Relaxed structures from a DFT study of SiH3SiH2 adsorbed on Rh(111) precovered with 4.0 Cl per nm²

They can include metastable forms and reference structures, such as a clean host or a free molecule. Learned potentials proposed many of the starting structures, and made any amorphous part.

A slab (Cl4H5Rh64Si2), relaxed in rev-vdW-DF2 with the first 32 atoms held:
75
Lattice="10.7803 0 0 -5.3901 9.336 0 0 0 22.5" pbc="T T F"
Rh 0 1.556 6
Rh 2.695 1.556 6
Rh 5.39 1.556 6
Rh 8.085 1.556 6
Rh -1.347 3.89 6
Rh 1.347 3.89 6
Rh 4.043 3.89 6
Rh 6.738 3.89 6
Rh -2.695 6.224 6
Rh 0 6.224 6
Rh 2.695 6.224 6
Rh 5.39 6.224 6
Rh -4.043 8.558 6
Rh -1.348 8.558 6
Rh 1.348 8.558 6
Rh 4.043 8.558 6
Rh 1.347 0.778 8.2
Rh 4.043 0.778 8.2
Rh 6.738 0.778 8.2
Rh 9.433 0.778 8.2
Rh 0 3.112 8.2
Rh 2.695 3.112 8.2
Rh 5.39 3.112 8.2
Rh 8.085 3.112 8.2
Rh -1.347 5.446 8.2
Rh 1.347 5.446 8.2
Rh 4.043 5.446 8.2
Rh 6.738 5.446 8.2
Rh -2.695 7.78 8.2
Rh 0 7.78 8.2
Rh 2.695 7.78 8.2
Rh 5.39 7.78 8.2
Rh 6.729 7 10.347
Rh -0.016 9.334 10.343
Rh 2.699 9.329 10.343
Rh 2.687 0.002 10.37
Rh 10.773 -0.001 10.361
Rh -1.349 2.345 10.369
Rh 1.347 2.322 10.419
Rh 4.03 2.342 10.362
Rh 6.728 2.318 10.413
Rh -2.692 4.678 10.36
Rh -0.002 4.673 10.411
Rh 2.681 4.67 10.362
Rh 5.4 4.672 10.399
Rh -1.341 7.007 10.399
Rh 1.345 6.994 10.366
Rh 4.03 6.989 10.41
Rh 8.058 1.521 12.542
Rh -2.72 6.247 12.536
Rh 4.027 8.543 12.522
Rh -4.049 8.55 12.533
Rh -1.361 8.552 12.528
Rh 1.334 8.602 12.528
Rh 0.014 1.537 12.591
Rh 2.668 1.543 12.567
Rh 5.399 1.537 12.582
Rh -1.381 3.915 12.601
Rh 1.328 3.868 12.606
Rh 4.073 3.88 12.575
Rh 6.769 3.884 12.604
Rh 5.395 6.239 12.563
Rh -0.071 6.219 12.663
Rh 2.72 6.236 12.686
H 0.073 3.145 13.574
H 5.357 3.207 13.565
Si 2.749 4.552 14.288
H -0.363 6.185 14.257
Si 1.316 7.157 14.276
Cl 9.421 0.664 14.441
Cl 3.956 0.689 14.461
Cl 6.601 7.145 14.489
Cl 8.091 3.939 14.623
H 2.75 4.475 15.788
H 1.292 7.243 15.771

A slab (Cl4H5Rh64Si2), relaxed in rev-vdW-DF2 with the first 32 atoms held:
75
Lattice="10.7803 0 0 -5.3901 9.336 0 0 0 22.5" pbc="T T F"
Rh 0 1.556 6
Rh 2.695 1.556 6
Rh 5.39 1.556 6
Rh 8.085 1.556 6
Rh -1.347 3.89 6
Rh 1.347 3.89 6
Rh 4.043 3.89 6
Rh 6.738 3.89 6
Rh -2.695 6.224 6
Rh 0 6.224 6
Rh 2.695 6.224 6
Rh 5.39 6.224 6
Rh -4.043 8.558 6
Rh -1.348 8.558 6
Rh 1.348 8.558 6
Rh 4.043 8.558 6
Rh 1.347 0.778 8.2
Rh 4.043 0.778 8.2
Rh 6.738 0.778 8.2
Rh 9.433 0.778 8.2
Rh 0 3.112 8.2
Rh 2.695 3.112 8.2
Rh 5.39 3.112 8.2
Rh 8.085 3.112 8.2
Rh -1.347 5.446 8.2
Rh 1.347 5.446 8.2
Rh 4.043 5.446 8.2
Rh 6.738 5.446 8.2
Rh -2.695 7.78 8.2
Rh 0 7.78 8.2
Rh 2.695 7.78 8.2
Rh 5.39 7.78 8.2
Rh 6.727 6.999 10.347
Rh -0.017 9.333 10.345
Rh 2.697 9.329 10.344
Rh 2.685 0.002 10.37
Rh 10.771 0 10.362
Rh -1.348 2.346 10.362
Rh 1.349 2.327 10.42
Rh 4.029 2.342 10.362
Rh 6.726 2.317 10.412
Rh -2.692 4.677 10.361
Rh 0.005 4.67 10.418
Rh 2.683 4.67 10.368
Rh 5.398 4.671 10.398
Rh -1.342 7.006 10.398
Rh 1.343 6.992 10.367
Rh 4.028 6.99 10.409
Rh 8.063 1.524 12.535
Rh -2.727 6.244 12.536
Rh -4.056 8.546 12.533
Rh 4.025 8.541 12.529
Rh -1.364 8.55 12.528
Rh 1.332 8.604 12.527
Rh 0.005 1.543 12.55
Rh 2.657 1.541 12.562
Rh 5.396 1.536 12.582
Rh -1.381 3.904 12.56
Rh 4.066 3.873 12.575
Rh 6.766 3.884 12.608
Rh 5.387 6.236 12.562
Rh 1.277 3.835 12.669
Rh -0.08 6.208 12.663
Rh 2.711 6.236 12.679
H 5.361 3.2 13.563
H 0.938 3.569 14.214
Si 2.762 4.57 14.288
H -0.389 6.183 14.251
Si 1.305 7.158 14.272
Cl 9.467 0.713 14.427
Cl 3.957 0.684 14.459
Cl 6.612 7.134 14.486
Cl 8.144 3.926 14.603
H 2.766 4.495 15.784
H 1.276 7.236 15.768

A slab (Cl4H5Rh64Si2), relaxed in rev-vdW-DF2 with the first 32 atoms held:
75
Lattice="10.7803 0 0 -5.3901 9.336 0 0 0 22.5" pbc="T T F"
Rh 0 1.556 6
Rh 2.695 1.556 6
Rh 5.39 1.556 6
Rh 8.085 1.556 6
Rh -1.347 3.89 6
Rh 1.347 3.89 6
Rh 4.043 3.89 6
Rh 6.738 3.89 6
Rh -2.695 6.224 6
Rh 0 6.224 6
Rh 2.695 6.224 6
Rh 5.39 6.224 6
Rh -4.043 8.558 6
Rh -1.348 8.558 6
Rh 1.348 8.558 6
Rh 4.043 8.558 6
Rh 1.347 0.778 8.2
Rh 4.043 0.778 8.2
Rh 6.738 0.778 8.2
Rh 9.433 0.778 8.2
Rh 0 3.112 8.2
Rh 2.695 3.112 8.2
Rh 5.39 3.112 8.2
Rh 8.085 3.112 8.2
Rh -1.347 5.446 8.2
Rh 1.347 5.446 8.2
Rh 4.043 5.446 8.2
Rh 6.738 5.446 8.2
Rh -2.695 7.78 8.2
Rh 0 7.78 8.2
Rh 2.695 7.78 8.2
Rh 5.39 7.78 8.2
Rh 0.005 0.006 10.368
Rh 2.689 0.009 10.385
Rh 8.086 0.011 10.36
Rh 1.354 2.338 10.4
Rh 4.071 2.342 10.393
Rh 6.732 2.337 10.362
Rh 9.419 2.33 10.372
Rh -0.018 4.655 10.378
Rh 2.691 4.653 10.367
Rh 5.408 4.668 10.386
Rh 8.08 4.673 10.359
Rh -4.049 7.013 10.39
Rh -1.338 7.001 10.389
Rh 1.353 7.003 10.398
Rh 4.048 7.005 10.352
Rh -0.012 9.335 10.366
Rh 8.079 1.525 12.529
Rh -1.377 3.899 12.537
Rh 2.707 6.253 12.523
Rh 5.389 6.251 12.539
Rh 1.353 8.527 12.544
Rh 4.034 8.554 12.514
Rh 5.359 1.547 12.562
Rh -0.077 1.579 12.633
Rh 2.723 1.603 12.586
Rh 1.325 3.893 12.584
Rh 4.057 3.859 12.557
Rh 6.732 3.898 12.556
Rh -2.702 6.203 12.585
Rh 0.024 6.202 12.558
Rh -1.314 8.556 12.634
Rh -4.088 8.582 12.724
H -0.447 1.654 14.208
H -2.581 5.976 14.216
Si 1.349 0.989 14.305
Si -2.713 7.726 14.337
H -1.113 8.512 14.272
Cl 4.115 5.439 14.425
Cl 6.607 0.574 14.474
Cl 8.047 3.496 14.539
Cl 0.657 5.089 14.586
H 1.367 1.058 15.8
H -2.733 7.714 15.831
